Relaxed crystal structures

CsBO2 (I4/mcm), relaxed in r2SCAN:
{"group": "I4/mcm", "cell": {"a": 6.507, "c": 7.853}, "sites": [["Cs", "4a", 0, 0, 0.25], ["B", "4d", 0, 0.5, 0], ["O", "8h", 0.1369, 0.6369, 0]]}

RaCdO2 (I4/mcm), relaxed in r2SCAN:
{"group": "I4/mcm", "cell": {"a": 6.405, "c": 7.439}, "sites": [["Ra", "4a", 0, 0, 0.25], ["Cd", "4d", 0, 0.5, 0], ["O", "8h", 0.2263, 0.7263, 0]]}

CsLiF2 (I4/mcm), relaxed in r2SCAN:
{"group": "I4/mcm", "cell": {"a": 6.181, "c": 8.193}, "sites": [["Cs", "4a", 0, 0, 0.25], ["Li", "4d", 0, 0.5, 0], ["F", "8h", 0.2014, 0.7014, 0]]}

RaCN2 (I4/mcm), relaxed in r2SCAN:
{"group": "I4/mcm", "cell": {"a": 6.159, "c": 7.451}, "sites": [["Ra", "4a", 0, 0, 0.25], ["C", "4d", 0, 0.5, 0], ["N", "8h", 0.1416, 0.6416, 0]]}

BaHgO2 (I4/mcm), relaxed in r2SCAN:
{"group": "I4/mcm", "cell": {"a": 6.503, "c": 7.082}, "sites": [["Ba", "4a", 0, 0, 0.25], ["Hg", "4d", 0, 0.5, 0], ["O", "8h", 0.2171, 0.7171, 0]]}
